Relaxed structures from a DFT study of N on O's site in amorphous Ga-Zn oxide (Ga:Zn = 5:1)

They can include metastable forms and reference structures, such as a clean host or a free molecule. Learned potentials proposed many of the starting structures, and made any amorphous part.

A periodic cell (Ga60NO101Zn12, charge -1), relaxed in HSE06:
174
Lattice="12.8936 0 0 0 12.8936 0 0 0 12.8936" pbc="T T T"
O 5.952 0.17 0.017
O 9.335 1.12 0.138
O 11.941 2.567 0.102
Ga 7.473 1.211 0.229
O 2.079 2.958 0.176
O 0.502 5.049 0.211
O 3.763 11.682 0.166
Zn 7.225 7.638 0.34
O 1.102 0.045 0.41
O 0.175 7.595 0.435
O 3.561 5.606 0.488
Ga 5.328 5.092 0.62
O 3.379 8.73 0.563
Ga 12.255 9.398 0.609
Zn 10.101 12.323 0.817
Ga 2.16 4.597 1.008
O 11.576 11.127 0.976
O 7.88 9.391 1.138
O 10.669 8.402 1.247
Zn 2.301 1.372 1.349
O 8.578 4.043 1.342
O 11.083 5.87 1.294
O 6.05 6.642 1.362
Ga 4.858 12.406 1.42
O 0.864 10.13 1.546
O 5.62 3.65 1.589
Ga 0.221 11.918 1.739
Ga 12.849 6.377 1.846
Ga 12.164 2.226 1.881
Ga 2.45 9.309 2.006
O 7.296 1.446 2.062
O 11.589 0.487 2.223
Ga 10.01 4.718 2.23
Ga 7.199 3.295 2.325
O 8.838 11.923 2.267
O 3.838 0.744 2.352
O 1.37 5.304 2.535
O 0.972 2.238 2.631
Ga 8.464 10.177 2.718
O 11.228 3.479 2.854
O 5.751 11.898 2.932
Ga 10.451 7.581 2.984
Ga 5.66 6.783 3.11
O 1.908 7.94 3.108
O 3.424 10.35 3.139
Ga 7.873 0.202 3.313
O 9.582 5.988 3.509
O 12.229 7.287 3.457
O 1.008 12.404 3.462
Ga 2.571 6.284 3.577
N 4.262 5.715 3.672
O 9.539 9.003 3.687
O 6.047 8.48 3.811
Zn 5.172 10.197 3.923
Ga 11.008 0.323 3.958
Ga 4.74 0.359 3.993
O 7.573 3.432 4.102
O 9.359 1.112 4.207
Ga 0.966 1.207 4.162
O 8.005 10.815 4.449
Zn 2.232 11.103 4.428
O 6.76 6.09 4.49
Zn 11.89 3.475 4.643
Ga 0.667 8.053 4.593
O 4.682 2.109 4.737
O 0.626 9.915 4.737
O 6.704 0.461 4.763
O 12.149 1.511 4.871
Zn 8.416 5.16 4.922
O 11.033 11.84 5.117
Ga 6.421 2.511 5.234
O 1.647 6.524 5.17
O 3.67 12.359 5.237
Ga 4.798 5.364 5.408
Ga 6.626 7.713 5.414
Ga 9.126 9.576 5.491
O 1.855 1.859 5.671
Ga 9.347 2.208 5.699
O 10.188 3.851 5.734
Ga 12.125 10.505 5.717
O 5.838 10.374 5.862
Ga 7.16 11.705 5.934
Ga 3.576 2.689 6.125
O 12.75 4.39 6.092
O 3.122 4.458 6.14
O 10.875 9.196 6.134
O 8.2 8.088 6.21
O 5.618 3.95 6.329
Ga 1.473 5.234 6.434
O 5.162 6.979 6.372
O 7.731 2.514 6.518
O 3.103 9.653 6.51
O 0.419 8.108 6.662
O 8.056 5.405 6.92
O 8.661 10.848 6.861
Ga 11.192 4.777 7.031
Ga 3.722 12.714 7.043
Zn 11.141 12.801 6.983
O 10.667 6.541 7.136
O 9.726 1.133 7.173
Ga 4.728 9.968 7.252
O 6.855 0.007 7.365
Ga 1.168 1.446 7.357
Ga 11.647 8.099 7.436
O 12.338 11.292 7.387
O 3.995 1.574 7.536
Ga 1.975 8.654 7.482
O 1.938 12.647 7.6
Ga 6.837 4.302 7.728
Ga 8.874 6.844 7.73
O 12.382 1.141 8.022
Ga 8.065 1.332 8.013
O 1.101 5.402 8.222
Ga 4.796 7.047 8.173
O 4.63 11.582 8.161
O 2.951 7.262 8.251
O 1.761 2.715 8.538
O 5.427 8.746 8.504
Ga 8.614 10.135 8.518
Ga 0.856 11.49 8.521
O 11.466 4.286 8.807
O 5.75 5.561 8.795
O 8.861 8.366 8.814
O 7.276 2.909 8.909
O 1.47 9.803 8.893
Ga 6.28 12.22 8.994
Ga 0.423 3.87 9.192
O 11.875 8.497 9.159
O 7.092 10.624 9.408
Zn 3.393 1.9 9.514
O 8.992 5.896 9.475
O 8.11 0.356 9.622
Ga 2.087 6.2 9.586
O 10.02 10.872 9.588
Ga 12.329 0.946 9.852
O 5.549 0.621 10.077
O 4.729 3.137 10.246
Ga 10.428 5.048 10.199
O 0.485 12.349 10.162
Ga 5.822 9.405 10.281
Ga 6.36 2.258 10.377
Ga 5.059 4.91 10.423
Ga 10.937 9.421 10.367
O 12.872 2.536 10.541
Ga 9.391 12.37 10.54
O 3.568 5.883 10.572
Zn 8.486 7.402 10.601
Ga 0.996 9.274 10.617
O 10.733 0.774 10.733
O 0.909 4.877 10.697
O 1.367 7.477 10.795
O 3.051 0.527 10.993
O 5.037 10.935 10.993
O 4.401 8.509 11.101
O 11.303 6.305 11.342
O 9.796 3.768 11.351
O 7.173 8.723 11.453
O 2.084 10.498 11.464
Ga 4.691 12.656 11.531
O 9.794 8.697 11.618
O 12.349 9.651 11.56
Ga 1.731 12.309 11.683
Ga 0.206 6.39 11.809
O 7.246 2.568 11.922
O 6.169 5.196 11.852
Ga 10.395 2.178 11.99
Ga 0.534 3.394 12.092
Ga 3.766 9.985 12.123
O 8.917 11.553 12.11
Zn 3.56 7.169 12.182
Zn 8.089 4.451 12.289
Ga 8.453 9.837 12.325
O 8.639 6.456 12.497
Ga 10.355 7.064 12.834
